Relaxed surfaces of ZnSc2S4 (Fd-3m)

Miller indices refer to the conventional cell with roughly a = 10.5 Å. A slab's termination, or an adsorbate's site, needn't be the most stable one. Unless it was free, the lattice is the bulk crystal's, which may come from another functional.

A (310) slab (112 S, 56 Sc and 28 Zn atoms), relaxed in r2SCAN:
196
Lattice="16.5878 0 0 0 20.9821 0 0 0 26.6321" pbc="T T F"
S 5.047 0.038 7.304
S 13.345 5.238 7.329
S 12.598 0.398 7.526
S 4.322 4.885 7.544
Sc 4.508 2.45 7.861
Sc 12.798 2.844 7.866
S 15.025 18.461 8.122
S 6.777 7.787 8.163
S 15.107 8.144 8.212
S 14.694 12.806 8.213
S 6.336 13.424 8.2
S 6.762 18.068 8.175
Zn 6.982 0.489 8.408
Zn 15.271 4.801 8.476
S 15.104 2.471 8.564
S 6.814 2.796 8.573
Sc 6.633 5.357 8.6
Sc 14.906 20.905 8.576
Sc 15.303 10.595 8.689
Sc 6.976 15.617 8.683
S 0.81 20.898 8.948
S 9.121 5.334 8.994
Zn 13.33 6.867 9.031
S 9.361 15.811 9.047
Zn 5.025 19.401 9.005
S 1.092 10.411 9.09
S 9.051 20.822 9.123
S 0.786 5.401 9.155
S 0.855 15.9 9.244
S 9.173 10.331 9.28
Sc 8.981 18.228 9.288
Sc 0.698 18.385 9.295
Sc 9.037 7.846 9.378
Sc 0.731 7.992 9.375
Zn 5.299 8.688 9.58
Zn 13.574 17.533 9.551
Sc 11.555 0.096 9.828
Sc 3.276 5.184 9.864
S 11.584 13.009 9.887
S 3.265 13.21 9.936
S 3.228 18.278 9.901
S 11.513 18.504 9.9
S 3.398 2.571 10.02
S 11.685 2.684 10.025
S 3.251 7.73 9.977
S 11.554 7.956 9.973
Sc 3.156 15.624 10.148
Sc 11.463 10.58 10.192
Sc 5.692 13.073 10.506
Sc 13.997 13.124 10.497
Zn 1.558 1.158 10.725
Zn 9.874 4.139 10.797
S 14.001 10.531 10.806
Zn 1.68 11.836 10.844
Zn 9.957 14.328 10.761
S 5.686 15.685 10.807
S 14.061 15.735 10.845
S 13.976 0.026 10.863
S 5.864 0.057 10.874
S 5.699 5.235 10.883
S 14.191 5.195 10.875
S 5.799 10.492 10.855
Sc 14.151 2.614 10.988
Sc 5.859 2.667 10.994
Sc 8.263 10.539 11.607
S 8.14 13.099 11.629
S 16.446 13.16 11.629
Sc 16.534 15.69 11.567
Sc 8.299 0.011 11.673
S 8.278 2.589 11.748
Sc 0.038 5.236 11.713
S 0.068 7.803 11.744
S 8.353 7.91 11.743
S 0.01 18.342 11.671
S 8.317 18.404 11.67
S 16.563 2.624 11.754
S 10.763 20.953 12.316
S 2.497 5.247 12.352
Sc 2.476 18.389 12.418
Sc 10.78 18.353 12.42
Zn 14.864 9.17 12.49
S 10.7 10.428 12.526
S 2.38 15.831 12.482
S 10.77 15.805 12.522
Zn 6.614 16.968 12.494
S 2.514 20.947 12.54
S 10.857 5.296 12.587
Zn 6.613 6.614 12.6
Sc 2.559 7.854 12.58
Sc 10.844 7.86 12.583
S 2.522 10.405 12.572
Zn 14.938 19.708 12.585
S 5.023 13.053 13.193
S 13.307 13.174 13.203
Sc 4.976 0 13.316
Sc 4.976 10.491 13.316
Sc 13.222 15.677 13.28
S 13.193 18.301 13.271
S 4.906 18.424 13.262
S 5.047 2.558 13.37
S 13.347 2.681 13.361
Sc 13.318 5.305 13.352
S 13.234 7.808 13.429
S 4.93 7.929 13.439
Zn 11.602 1.274 14.048
Sc 15.696 13.123 14.049
Zn 3.339 14.368 14.032
S 15.683 15.686 14.045
S 7.438 0.036 14.092
Zn 3.339 4.014 14.138
S 7.572 5.151 14.15
S 15.771 5.178 14.11
S 7.431 10.577 14.06
S 15.84 10.554 14.107
Zn 11.677 11.812 14.142
Sc 7.393 13.128 14.052
Sc 7.476 2.593 14.214
Sc 15.76 2.629 14.212
S 15.777 0.029 14.316
S 7.455 15.735 14.28
S 1.599 13.072 14.889
S 9.885 13.179 14.889
Sc 9.915 15.746 14.919
S 1.675 18.393 14.884
S 9.977 18.358 14.878
S 1.636 2.579 14.962
S 9.942 2.64 14.961
S 10.094 7.822 15.003
S 1.813 7.883 15.003
Sc 1.69 10.443 15.026
Sc 1.654 20.971 14.959
Sc 10.007 5.292 15.065
Sc 4.094 18.315 15.638
Sc 12.39 18.368 15.644
S 4.254 15.747 15.749
S 12.479 5.247 15.787
S 4.266 5.297 15.825
Zn 8.273 9.146 15.789
S 4.154 10.49 15.777
S 12.54 10.451 15.826
S 12.35 15.787 15.757
Zn 0.079 16.843 15.835
S 4.089 20.925 15.758
S 12.565 20.956 15.769
Zn 16.584 6.654 15.871
Zn 8.395 19.824 15.907
Sc 4.261 7.909 16.126
Sc 12.544 7.858 16.135
Sc 15.077 10.402 16.44
Sc 6.797 5.358 16.484
S 14.856 18.298 16.607
S 6.555 18.411 16.612
S 15.028 2.478 16.732
S 6.725 2.704 16.731
S 6.688 7.772 16.696
S 14.956 7.974 16.746
S 14.987 13.026 16.659
S 6.702 13.252 16.655
Sc 6.677 15.799 16.768
Sc 14.986 20.887 16.804
Zn 12.967 3.45 17.081
Zn 4.654 12.294 17.052
Sc 9.255 2.597 17.337
Sc 0.972 2.754 17.344
Sc 9.222 12.99 17.257
Sc 0.916 13.136 17.254
S 9.098 5.083 17.388
S 0.78 10.651 17.352
S 0.902 0.16 17.509
S 8.861 10.571 17.542
S 9.167 15.581 17.478
Zn 4.928 1.581 17.627
S 0.591 5.171 17.585
Zn 13.211 14.115 17.601
S 0.832 15.648 17.638
S 9.143 0.084 17.684
Sc 2.977 5.365 17.949
Sc 11.237 10.387 17.943
Sc 3.319 15.625 18.032
Sc 11.635 0.077 18.056
S 3.139 18.186 18.059
S 11.436 18.511 18.068
Zn 11.269 16.181 18.156
Zn 2.97 20.494 18.224
S 3.616 7.558 18.433
S 11.847 8.176 18.419
S 11.433 12.838 18.421
S 11.516 2.521 18.51
S 3.191 2.914 18.457
S 3.176 13.195 18.47
Sc 13.743 18.138 18.767
Sc 5.445 18.532 18.771
S 5.631 16.097 19.089
S 13.942 20.584 19.106
S 13.196 15.744 19.304
S 4.906 20.944 19.328
